Relaxed surfaces of SiMn3Os4 (Im-3m)

Miller indices refer to the conventional cell with roughly a = 6.0 Å. A slab's termination, or an adsorbate's site, needn't be the most stable one. Unless it was free, the lattice is the bulk crystal's, which may come from another functional.

A (110) slab (6 Mn, 8 Os and 2 Si atoms, net moment 17 μB), relaxed in RPBE with the first 8 atoms held:
16
Lattice="5.1991 0 0 -1.733 4.9018 0 0 0 20.7476" pbc="T T F"
Mn 3.545 1.17 5.785
Mn -0.079 3.732 5.785
Os 0.926 1.309 6.104
Os 2.54 3.592 6.104
Mn 0 0 8.063
Os 2.6 0 8.063
Os -0.867 2.451 8.063
Si 1.733 2.451 8.063
Os 0.877 1.24 10.161
Mn 3.476 1.218 10.16
Mn -0.01 3.683 10.16
Os 2.589 3.662 10.161
Os 2.6 0 12.161
Os -0.867 2.451 12.161
Si 0 0 12.251
Mn 1.733 2.451 12.474

A (110) slab (6 Mn, 8 Os and 2 Si atoms, net moment 16.8 μB), relaxed in RPBE with the first 8 atoms held:
16
Lattice="5.1991 0 0 -1.733 4.9018 0 0 0 20.7476" pbc="T T F"
Mn 1.733 2.451 5.759
Si 0 0 5.971
Os 2.6 0 6.065
Os -0.867 2.451 6.065
Os 0.867 1.225 8.063
Mn 3.466 1.225 8.063
Mn 0 3.676 8.063
Os 2.6 3.676 8.063
Si 1.733 2.451 10.043
Mn 0 0 10.18
Os 2.6 0 10.206
Os -0.867 2.451 10.206
Os 0.963 1.363 12.103
Os 2.503 3.539 12.103
Mn 3.602 1.129 12.462
Mn -0.136 3.773 12.462

A (110) slab with N added as an adsorbate (12 Mn, 1 N, 16 Os and 4 Si atoms, net moment 34.8 μB), relaxed in RPBE with the first 16 atoms held:
33
Lattice="3.4661 4.9018 0 -6.9322 4.9018 0 0 0 20.7476" pbc="T T F"
Mn -3.466 2.451 5.759
Mn 1.733 2.451 5.759
Si 0 0 5.971
Si -1.733 4.902 5.971
Os -0.867 2.451 6.065
Os -4.333 4.902 6.065
Os 0.867 4.902 6.065
Os -2.6 7.353 6.065
Mn -1.733 1.225 8.063
Os 0.867 1.225 8.063
Mn -5.199 3.676 8.063
Os -2.6 3.676 8.063
Mn 0 3.676 8.063
Os 2.6 3.676 8.063
Mn -3.466 6.127 8.063
Os -0.867 6.127 8.063
Si 1.733 2.451 10.026
Mn 0 0 10.143
Si -3.466 2.451 10.07
Os -0.847 2.45 10.209
Os -4.34 4.92 10.209
Mn -1.733 4.902 10.174
Os 0.874 4.884 10.209
Os -2.619 7.353 10.209
Os 0.928 1.312 12.141
Os -2.675 3.569 12.106
Os 2.538 3.59 12.141
Os -0.791 6.234 12.106
Mn -0.113 3.756 12.441
Mn -3.353 6.047 12.441
Mn -1.668 1.179 12.535
Mn -5.265 3.723 12.535
N 0 0 13.279

A (110) slab with O added as an adsorbate (12 Mn, 1 O, 16 Os and 4 Si atoms, net moment 33.1 μB), relaxed in RPBE with the first 16 atoms held:
33
Lattice="3.4661 4.9018 0 -6.9322 4.9018 0 0 0 20.7476" pbc="T T F"
Mn -3.466 2.451 5.759
Mn 1.733 2.451 5.759
Si 0 0 5.971
Si -1.733 4.902 5.971
Os -0.867 2.451 6.065
Os -4.333 4.902 6.065
Os 0.867 4.902 6.065
Os -2.6 7.353 6.065
Mn -1.733 1.225 8.063
Os 0.867 1.225 8.063
Mn -5.199 3.676 8.063
Os -2.6 3.676 8.063
Mn 0 3.676 8.063
Os 2.6 3.676 8.063
Mn -3.466 6.127 8.063
Os -0.867 6.127 8.063
Si -3.454 2.465 10.064
Si 1.739 2.464 10.058
Os -0.853 2.443 10.196
Os -4.325 4.896 10.217
Mn -1.736 4.885 10.178
Os 0.874 4.905 10.231
Os -2.592 7.346 10.2
Mn -3.465 9.797 10.161
Os -2.657 3.556 12.139
Os -5.944 6.181 12.063
Os -0.794 6.208 12.067
Os -4.393 8.487 12.104
Mn -3.361 6.056 12.448
Mn -1.624 1.158 12.531
Mn -0.036 3.751 12.5
Mn -1.797 8.617 12.45
O -1.375 2.81 13.516

A (110) slab (12 Mn, 16 Os and 4 Si atoms, net moment 33.6 μB), relaxed in RPBE with the first 16 atoms held:
32
Lattice="3.4661 4.9018 0 -6.9322 4.9018 0 0 0 20.7476" pbc="T T F"
Mn -3.466 2.451 5.759
Mn 1.733 2.451 5.759
Si 0 0 5.971
Si -1.733 4.902 5.971
Os -0.867 2.451 6.065
Os -4.333 4.902 6.065
Os 0.867 4.902 6.065
Os -2.6 7.353 6.065
Mn -1.733 1.225 8.063
Os 0.867 1.225 8.063
Mn -5.199 3.676 8.063
Os -2.6 3.676 8.063
Mn 0 3.676 8.063
Os 2.6 3.676 8.063
Mn -3.466 6.127 8.063
Os -0.867 6.127 8.063
Si -3.466 2.451 10.045
Si 1.733 2.451 10.045
Mn 0 0 10.179
Os -0.866 2.45 10.204
Os -4.332 4.901 10.204
Mn -1.733 4.901 10.179
Os 0.867 4.902 10.204
Os -2.599 7.352 10.204
Os -2.692 3.539 12.101
Os -5.968 6.258 12.101
Os -0.769 6.259 12.101
Os -4.425 8.441 12.101
Mn -5.33 3.768 12.462
Mn -0.131 3.768 12.462
Mn -3.332 6.031 12.461
Mn 1.867 6.031 12.461
